Relaxed structures: P6/mmm YCu5(11-21) on F-43m BP(110)

2 cells of YCu5(11-21) on 6 of BP(110), with [1-100] along [001]; the film is strained by +4.7% and +1.6% in the plane and −2.5% along its normal. The learned potential PET-MAD placed the film on the substrate, for up to three pairs of terminations. DFT then relaxed up to 6 Å on each side of the interface, with the rest of the substrate held and the rest of the film rigid, and the same atoms of each slab alone.

The interface (84 B, 60 Cu, 84 P and 12 Y atoms), relaxed in r2SCAN+rVV10:
240
Lattice="0 9.0539 0 -9.6031 0 0 0 0 48" pbc="T T F"
P -6.402 1.087 7.256
P -3.201 1.087 7.256
P 0.001 1.087 7.256
P -6.402 5.614 7.256
P -3.201 5.614 7.256
P 0.001 5.614 7.256
B -8.002 2.029 7.727
B -4.801 2.029 7.727
B -1.599 2.029 7.727
B -8.002 6.556 7.727
B -4.801 6.556 7.727
B -1.599 6.556 7.727
B -6.402 0.004 8.975
B -3.201 0.004 8.975
B 0 0.004 8.975
P -8.002 3.427 8.997
P -4.801 3.427 8.997
P -1.6 3.427 8.997
B -6.402 4.531 8.975
B -3.201 4.531 8.975
B 0 4.531 8.975
P -8.002 7.954 8.997
P -4.801 7.954 8.997
P -1.6 7.954 8.997
P -6.401 1.128 10.595
P -3.2 1.128 10.595
P 0.001 1.128 10.595
B -8.002 2.262 10.608
B -4.801 2.262 10.608
B -1.599 2.262 10.608
P -6.401 5.655 10.595
P -3.2 5.655 10.595
P 0.001 5.655 10.595
B -8.002 6.789 10.608
B -4.801 6.789 10.608
B -1.599 6.789 10.608
B -6.402 0 12.201
B -3.201 0 12.201
B 0 0 12.201
P -8.003 3.395 12.201
P -4.802 3.395 12.201
P -1.601 3.395 12.201
B -6.402 4.527 12.201
B -3.201 4.527 12.201
B 0 4.527 12.201
P -8.003 7.922 12.201
P -4.802 7.922 12.201
P -1.601 7.922 12.201
P -6.402 1.132 13.802
P -3.201 1.132 13.802
P 0 1.132 13.802
B -8.003 2.264 13.802
B -4.802 2.264 13.802
B -1.601 2.264 13.802
P -6.402 5.659 13.802
P -3.201 5.659 13.802
P 0 5.659 13.802
B -8.003 6.79 13.802
B -4.802 6.79 13.802
B -1.601 6.79 13.802
B -6.402 0 15.402
B -3.201 0 15.402
B 0 0 15.402
P -8.003 3.395 15.402
P -4.802 3.395 15.402
P -1.601 3.395 15.402
B -6.402 4.527 15.402
B -3.201 4.527 15.402
B 0 4.527 15.402
P -8.003 7.922 15.402
P -4.802 7.922 15.402
P -1.601 7.922 15.402
P -6.402 1.132 17.003
P -3.201 1.132 17.003
P 0 1.132 17.003
B -8.003 2.264 17.003
B -4.802 2.264 17.003
B -1.601 2.264 17.003
P -6.402 5.659 17.003
P -3.201 5.659 17.003
P 0 5.659 17.003
B -8.003 6.79 17.003
B -4.802 6.79 17.003
B -1.601 6.79 17.003
B -6.402 0 18.603
B -3.201 0 18.603
B 0 0 18.603
P -8.003 3.395 18.603
P -4.802 3.395 18.603
P -1.601 3.395 18.603
B -6.402 4.527 18.603
B -3.201 4.527 18.603
B 0 4.527 18.603
P -8.003 7.922 18.603
P -4.802 7.922 18.603
P -1.601 7.922 18.603
P -6.402 1.132 20.204
P -3.201 1.132 20.204
P 0 1.132 20.204
B -8.003 2.264 20.204
B -4.802 2.264 20.204
B -1.601 2.264 20.204
P -6.402 5.659 20.204
P -3.201 5.659 20.204
P 0 5.659 20.204
B -8.003 6.79 20.204
B -4.802 6.79 20.204
B -1.601 6.79 20.204
B -6.402 0 21.804
B -3.201 0 21.804
B 0 0 21.804
P -8.003 3.395 21.804
P -4.802 3.395 21.804
P -1.601 3.395 21.804
B -6.402 4.527 21.804
B -3.201 4.527 21.804
B 0 4.527 21.804
P -8.003 7.922 21.804
P -4.802 7.922 21.804
P -1.601 7.922 21.804
P -9.6 1.134 23.404
P -6.395 1.134 23.406
P -3.196 1.132 23.412
B -7.997 2.262 23.403
B -4.796 2.264 23.404
B -1.597 2.265 23.401
P -9.598 5.66 23.403
P -6.395 5.659 23.41
P -3.198 5.66 23.409
B -7.997 6.79 23.395
B -4.796 6.795 23.409
B -1.597 6.793 23.405
B -9.594 0.005 24.998
B -6.396 0.002 25.005
B -3.191 0.004 25.019
P -7.992 3.395 25.009
P -4.79 3.39 25.01
P -1.595 3.398 25.004
B -9.592 4.519 24.993
B -6.392 4.522 25.01
B -3.197 4.527 25.004
P -7.994 7.93 24.984
P -4.795 7.928 25.024
P -1.591 7.925 25.013
P -9.592 1.131 26.606
P -6.389 1.135 26.622
B -7.99 2.264 26.603
B -4.791 2.253 26.61
B -1.581 2.264 26.596
P -9.578 5.661 26.589
P -6.402 5.663 26.616
P -3.192 5.655 26.616
B -7.993 6.794 26.556
B -4.804 6.777 26.605
B -1.571 6.768 26.592
P -3.176 1.132 26.65
B -3.156 8.939 28.146
B -9.581 0.046 28.2
B -6.396 0.002 28.21
P -4.869 3.387 28.219
P -1.527 3.405 28.228
B -9.561 4.559 28.185
B -6.425 4.553 28.225
B -3.189 4.575 28.213
P -7.961 7.92 28.157
P -7.988 3.395 28.275
P -1.542 7.84 28.26
P -4.797 7.89 28.289
Cu -7.985 1.531 29.617
Cu -0.871 1.498 29.643
Cu -8.097 5.612 29.557
Cu -5.51 1.333 29.718
Cu -0.988 5.808 29.698
Cu -3.336 6.219 29.715
Cu -5.702 5.839 29.754
Cu -3.123 0.58 30.055
Y -3.267 3.376 30.394
Y -9.147 8.087 30.52
Cu -0.274 3.607 30.809
Cu -5.027 8.013 30.801
Y -6.847 3.529 31.43
Cu -6.802 0.486 31.715
Cu -6.815 6.526 31.825
Cu -9.051 1.542 31.886
Cu -9.124 5.617 31.883
Cu -4.425 5.735 31.903
Cu -4.433 1.202 31.981
Cu -1.811 1.633 31.96
Cu -1.912 5.217 31.955
Y -2.491 7.937 32.204
Cu -3.649 3.49 33.107
Cu -8.388 7.998 33.155
Cu -0.636 0.438 33.88
Cu -7.827 1.222 33.921
Cu -5.517 2.063 33.907
Y -0.656 3.487 33.905
Cu -5.52 4.933 33.879
Cu -7.856 5.698 33.932
Cu -0.652 6.507 33.903
Cu -3.069 1.246 33.996
Cu -3.098 5.719 34
Y -5.59 8.018 33.958
Cu -7.213 3.476 34.994
Cu -2.412 8.003 34.994
Cu -4.157 0.495 36.005
Cu -6.559 1.21 36.008
Cu -1.757 1.216 36.006
Cu -8.959 1.929 36.004
Y -4.166 3.476 36.031
Cu -8.959 5.022 36.005
Cu -6.559 5.743 36.006
Cu -1.758 5.737 36.008
Cu -4.158 6.456 36.004
Y -8.968 8.003 36.031
Cu -1.066 3.476 37.03
Cu -5.868 8.003 37.03
Y -7.637 3.475 38.039
Y -2.835 8.002 38.039
Cu -7.617 0.449 38.056
Cu -5.23 1.228 38.058
Cu -0.427 1.198 38.059
Cu -2.815 1.976 38.056
Cu -2.815 4.976 38.056
Cu -5.228 5.726 38.059
Cu -0.429 5.755 38.058
Cu -7.617 6.503 38.056
Cu -4.532 3.474 39.107
Cu -9.333 8.001 39.107
Y -1.361 3.474 39.986
Y -6.163 8.001 39.986
Cu -1.515 0.424 40.086
Cu -3.891 1.158 40.071
Cu -8.695 1.264 40.072
Cu -6.314 1.998 40.089
Cu -6.316 4.951 40.086
Cu -8.693 5.685 40.071
Cu -3.894 5.791 40.072
Cu -1.513 6.524 40.089
Cu -8.106 3.474 40.824
Cu -3.304 8.001 40.824

The strained slab of P6/mmm YCu5(11-21) alone (60 Cu and 12 Y atoms), relaxed in r2SCAN+rVV10:
72
Lattice="0 9.0539 0 -9.6031 0 0 0 0 24" pbc="T T F"
Cu -3.265 0.496 6.555
Cu -0.901 1.165 6.566
Cu -5.703 1.361 6.567
Cu -8.067 2.03 6.555
Cu -8.067 5.023 6.555
Cu -5.702 5.692 6.566
Cu -0.901 5.888 6.567
Cu -3.265 6.557 6.555
Y -3.452 3.526 6.657
Y -8.254 8.053 6.657
Cu -0.214 3.526 7.521
Cu -5.016 8.053 7.521
Cu -6.764 0.487 8.536
Cu -9.16 1.246 8.54
Cu -4.358 1.278 8.54
Cu -1.962 2.038 8.536
Cu -1.962 5.014 8.536
Cu -9.16 5.805 8.54
Cu -4.358 5.773 8.54
Cu -6.764 6.565 8.536
Y -6.751 3.526 8.554
Y -1.949 8.053 8.554
Cu -3.707 3.526 9.595
Cu -8.508 8.053 9.595
Cu -0.627 0.539 10.596
Cu -7.829 1.264 10.588
Cu -3.027 1.26 10.588
Cu -5.428 1.984 10.597
Y -0.642 3.526 10.601
Cu -5.428 5.066 10.596
Cu -7.829 5.787 10.588
Cu -3.027 5.79 10.588
Cu -0.627 6.511 10.597
Y -5.444 8.053 10.601
Cu -7.164 3.525 11.63
Cu -2.362 8.052 11.63
Cu -4.107 0.544 12.641
Cu -6.51 1.26 12.644
Cu -1.707 1.265 12.642
Cu -8.91 1.978 12.64
Cu -8.909 5.071 12.641
Cu -6.509 5.792 12.642
Cu -1.708 5.786 12.644
Cu -4.108 6.505 12.64
Y -4.116 3.525 12.667
Y -8.918 8.052 12.667
Cu -1.016 3.525 13.666
Cu -5.818 8.052 13.666
Cu -7.567 0.498 14.692
Cu -0.377 1.248 14.695
Cu -5.181 1.277 14.694
Cu -2.766 2.026 14.692
Y -7.587 3.524 14.675
Cu -2.765 5.025 14.692
Cu -5.178 5.775 14.695
Cu -0.379 5.804 14.694
Cu -7.567 6.553 14.692
Y -2.785 8.051 14.675
Cu -4.482 3.523 15.743
Cu -9.284 8.05 15.743
Y -1.311 3.523 16.622
Y -6.113 8.05 16.622
Cu -1.465 0.473 16.722
Cu -3.841 1.208 16.707
Cu -8.646 1.313 16.708
Cu -6.265 2.047 16.725
Cu -6.266 5 16.722
Cu -8.643 5.734 16.707
Cu -3.844 5.84 16.708
Cu -1.463 6.574 16.725
Cu -8.056 3.523 17.46
Cu -3.255 8.05 17.46

The interface (84 B, 60 Cu, 84 P and 12 Y atoms), relaxed in r2SCAN+rVV10:
240
Lattice="0 9.0539 0 -9.6031 0 0 0 0 48" pbc="T T F"
P -6.402 1.087 7.426
P -3.201 1.087 7.426
P 0.001 1.087 7.426
P -6.402 5.614 7.426
P -3.201 5.614 7.426
P 0.001 5.614 7.426
B -8.002 2.029 7.897
B -4.801 2.029 7.897
B -1.599 2.029 7.897
B -8.002 6.556 7.897
B -4.801 6.556 7.897
B -1.599 6.556 7.897
B -6.402 0.004 9.145
B -3.201 0.004 9.145
B 0 0.004 9.145
B -6.402 4.531 9.145
B -3.201 4.531 9.145
B 0 4.531 9.145
P -8.002 3.427 9.167
P -4.801 3.427 9.167
P -1.6 3.427 9.167
P -8.002 7.954 9.167
P -4.801 7.954 9.167
P -1.6 7.954 9.167
P -6.401 1.128 10.765
P -3.2 1.128 10.765
P 0.001 1.128 10.765
B -8.002 2.262 10.778
B -4.801 2.262 10.778
B -1.599 2.262 10.778
P -6.401 5.655 10.765
P -3.2 5.655 10.765
P 0.001 5.655 10.765
B -8.002 6.789 10.778
B -4.801 6.789 10.778
B -1.599 6.789 10.778
B -6.402 0 12.371
B -3.201 0 12.371
B 0 0 12.371
P -8.003 3.395 12.371
P -4.802 3.395 12.371
P -1.601 3.395 12.371
B -6.402 4.527 12.371
B -3.201 4.527 12.371
B 0 4.527 12.371
P -8.003 7.922 12.371
P -4.802 7.922 12.371
P -1.601 7.922 12.371
P -6.402 1.132 13.972
P -3.201 1.132 13.972
P 0 1.132 13.972
B -8.003 2.264 13.972
B -4.802 2.264 13.972
B -1.601 2.264 13.972
P -6.402 5.659 13.972
P -3.201 5.659 13.972
P 0 5.659 13.972
B -8.003 6.79 13.972
B -4.802 6.79 13.972
B -1.601 6.79 13.972
B -6.402 0 15.572
B -3.201 0 15.572
B 0 0 15.572
P -8.003 3.395 15.572
P -4.802 3.395 15.572
P -1.601 3.395 15.572
B -6.402 4.527 15.572
B -3.201 4.527 15.572
B 0 4.527 15.572
P -8.003 7.922 15.572
P -4.802 7.922 15.572
P -1.601 7.922 15.572
P -6.402 1.132 17.173
P -3.201 1.132 17.173
P 0 1.132 17.173
B -8.003 2.264 17.173
B -4.802 2.264 17.173
B -1.601 2.264 17.173
P -6.402 5.659 17.173
P -3.201 5.659 17.173
P 0 5.659 17.173
B -8.003 6.79 17.173
B -4.802 6.79 17.173
B -1.601 6.79 17.173
B -6.402 0 18.773
B -3.201 0 18.773
B 0 0 18.773
P -8.003 3.395 18.773
P -4.802 3.395 18.773
P -1.601 3.395 18.773
B -6.402 4.527 18.773
B -3.201 4.527 18.773
B 0 4.527 18.773
P -8.003 7.922 18.773
P -4.802 7.922 18.773
P -1.601 7.922 18.773
P -6.402 1.132 20.374
P -3.201 1.132 20.374
P 0 1.132 20.374
B -8.003 2.264 20.374
B -4.802 2.264 20.374
B -1.601 2.264 20.374
P -6.402 5.659 20.374
P -3.201 5.659 20.374
P 0 5.659 20.374
B -8.003 6.79 20.374
B -4.802 6.79 20.374
B -1.601 6.79 20.374
B -6.402 0 21.974
B -3.201 0 21.974
B 0 0 21.974
P -8.003 3.395 21.974
P -4.802 3.395 21.974
P -1.601 3.395 21.974
B -6.402 4.527 21.974
B -3.201 4.527 21.974
B 0 4.527 21.974
P -8.003 7.922 21.974
P -4.802 7.922 21.974
P -1.601 7.922 21.974
P -9.602 1.133 23.578
P -6.401 1.132 23.58
P -3.201 1.134 23.58
B -8.001 2.263 23.565
B -4.802 2.266 23.58
B -1.599 2.265 23.57
P -9.602 5.66 23.585
P -6.402 5.657 23.584
P -3.201 5.659 23.578
B -8.001 6.789 23.576
B -4.801 6.788 23.57
B -1.6 6.789 23.567
B -6.397 0 25.182
P -8.006 3.392 25.166
P -4.8 3.398 25.191
P -1.6 3.404 25.169
B -9.595 4.528 25.194
B -6.406 4.525 25.19
B -3.206 4.529 25.184
P -7.999 7.925 25.179
P -4.799 7.924 25.169
P -1.595 7.912 25.169
B -9.601 9.043 25.173
B -3.197 9.045 25.174
B -8.004 2.231 26.719
B -1.597 2.224 26.73
B -1.587 6.749 26.735
P -6.395 1.148 26.79
P -3.207 1.123 26.786
P -0.008 1.115 26.784
B -4.8 2.24 26.781
P -9.588 5.662 26.83
P -6.404 5.681 26.808
P -3.196 5.669 26.796
B -8.011 6.8 26.778
B -4.795 6.783 26.753
P -7.977 3.349 28.339
P -4.766 3.415 28.343
P -1.592 3.437 28.273
B -9.559 4.46 28.349
B -3.184 4.497 28.325
P -1.627 7.843 28.34
B -3.163 8.994 28.313
B -6.423 0.04 28.353
B -6.389 4.492 28.352
P -8.004 7.998 28.363
P -4.837 7.959 28.363
B -0.082 9.042 28.386
Cu -1.449 1.537 29.534
Cu -6.205 6.24 29.609
Cu -3.327 3.239 30.232
Cu -8.181 4.787 30.233
Cu -3.452 0.416 30.334
Y -3.248 6.362 30.331
Y -8.085 1.402 30.358
Cu -5.786 3.966 30.408
Cu -0.904 3.977 30.374
Cu -0.873 8.462 30.447
Cu -5.82 8.577 30.391
Cu -8.157 7.41 30.507
Cu -5.103 1.74 31.476
Cu -0.304 6.126 31.521
Y -1.984 1.668 32.429
Cu -6.85 3.155 32.449
Cu -9.191 3.9 32.407
Cu -4.397 3.929 32.412
Cu -2.049 4.626 32.428
Cu -4.359 8.498 32.418
Cu -6.754 0.057 32.515
Y -6.755 6.093 32.525
Cu -1.965 7.736 32.491
Cu -9.154 8.356 32.494
Cu -8.534 1.629 33.474
Cu -3.734 6.191 33.464
Cu -0.677 0.112 34.498
Y -5.419 1.659 34.461
Cu -0.661 3.183 34.49
Cu -7.873 3.926 34.502
Cu -3.063 3.897 34.504
Cu -5.439 4.613 34.525
Y -0.652 6.152 34.475
Cu -5.463 7.734 34.499
Cu -3.074 8.444 34.506
Cu -7.868 8.463 34.54
Cu -2.395 1.645 35.547
Cu -7.196 6.172 35.547
Cu -4.14 0.099 36.554
Y -8.972 1.645 36.584
Cu -4.138 3.192 36.555
Cu -6.54 3.913 36.564
Cu -1.738 3.902 36.565
Cu -8.942 4.626 36.554
Y -4.17 6.172 36.584
Cu -8.94 7.719 36.555
Cu -6.54 8.429 36.565
Cu -1.738 8.44 36.564
Cu -5.857 1.645 37.578
Cu -1.056 6.172 37.578
Cu -7.61 0.154 38.6
Y -2.852 1.645 38.614
Cu -7.61 3.138 38.6
Cu -5.21 3.901 38.618
Cu -0.408 3.92 38.621
Cu -2.808 4.681 38.6
Y -7.653 6.172 38.614
Cu -2.808 7.665 38.6
Cu -5.21 8.447 38.621
Cu -0.409 8.427 38.618
Cu -9.344 1.645 39.648
Cu -4.542 6.172 39.648
Y -6.146 1.645 40.511
Y -1.344 6.172 40.511
Cu -1.499 0.164 40.624
Cu -1.498 3.125 40.626
Cu -3.852 3.852 40.596
Cu -8.655 3.959 40.597
Cu -6.301 4.691 40.624
Cu -6.3 7.652 40.626
Cu -8.654 8.379 40.596
Cu -3.854 8.486 40.597

The strained slab of P6/mmm YCu5(11-21) alone (60 Cu and 12 Y atoms), relaxed in r2SCAN+rVV10:
72
Lattice="0 9.0539 0 -9.6031 0 0 0 0 24" pbc="T T F"
Cu -1.512 1.653 6.532
Cu -6.314 6.18 6.532
Cu -3.301 0.166 7.284
Cu -3.302 3.139 7.283
Cu -0.903 3.848 7.293
Cu -5.704 3.986 7.293
Cu -8.104 4.694 7.283
Cu -8.103 7.667 7.284
Cu -5.703 8.374 7.293
Cu -0.901 8.513 7.293
Y -8.279 1.654 7.371
Y -3.477 6.18 7.37
Cu -5.07 1.653 8.252
Cu -0.268 6.181 8.252
Cu -6.804 0.166 9.283
Y -1.971 1.653 9.286
Cu -6.804 3.14 9.284
Cu -9.184 3.927 9.299
Cu -4.381 3.906 9.299
Cu -2.002 4.694 9.284
Y -6.773 6.18 9.285
Cu -2.003 7.667 9.283
Cu -9.183 8.433 9.299
Cu -4.382 8.454 9.299
Cu -8.556 1.653 10.341
Cu -3.755 6.18 10.341
Cu -0.668 0.097 11.345
Y -5.456 1.653 11.328
Cu -0.668 3.209 11.345
Cu -7.859 3.902 11.346
Cu -3.057 3.93 11.346
Cu -5.469 4.623 11.345
Y -0.655 6.18 11.327
Cu -5.469 7.736 11.345
Cu -3.057 8.429 11.346
Cu -7.859 8.458 11.346
Cu -2.392 1.652 12.38
Cu -7.194 6.179 12.38
Cu -4.138 0.106 13.387
Y -8.969 1.653 13.417
Cu -4.136 3.199 13.388
Cu -6.537 3.921 13.397
Cu -1.736 3.909 13.398
Cu -8.939 4.633 13.387
Y -4.168 6.18 13.417
Cu -8.938 7.726 13.388
Cu -6.537 8.436 13.398
Cu -1.736 8.448 13.397
Cu -5.855 1.653 14.411
Cu -1.053 6.18 14.411
Cu -7.607 0.161 15.433
Y -2.849 1.653 15.447
Cu -7.607 3.146 15.433
Cu -2.806 4.688 15.433
Y -7.651 6.179 15.447
Cu -2.805 7.673 15.433
Cu -5.208 3.908 15.451
Cu -0.406 3.928 15.454
Cu -0.406 8.435 15.451
Cu -5.207 8.454 15.454
Cu -9.341 1.652 16.482
Cu -4.54 6.179 16.482
Y -6.144 1.652 17.344
Y -1.342 6.179 17.344
Cu -3.85 3.86 17.429
Cu -8.653 3.966 17.431
Cu -8.651 8.387 17.429
Cu -3.851 8.493 17.431
Cu -1.497 0.171 17.457
Cu -1.496 3.133 17.459
Cu -6.298 4.698 17.457
Cu -6.297 7.66 17.459
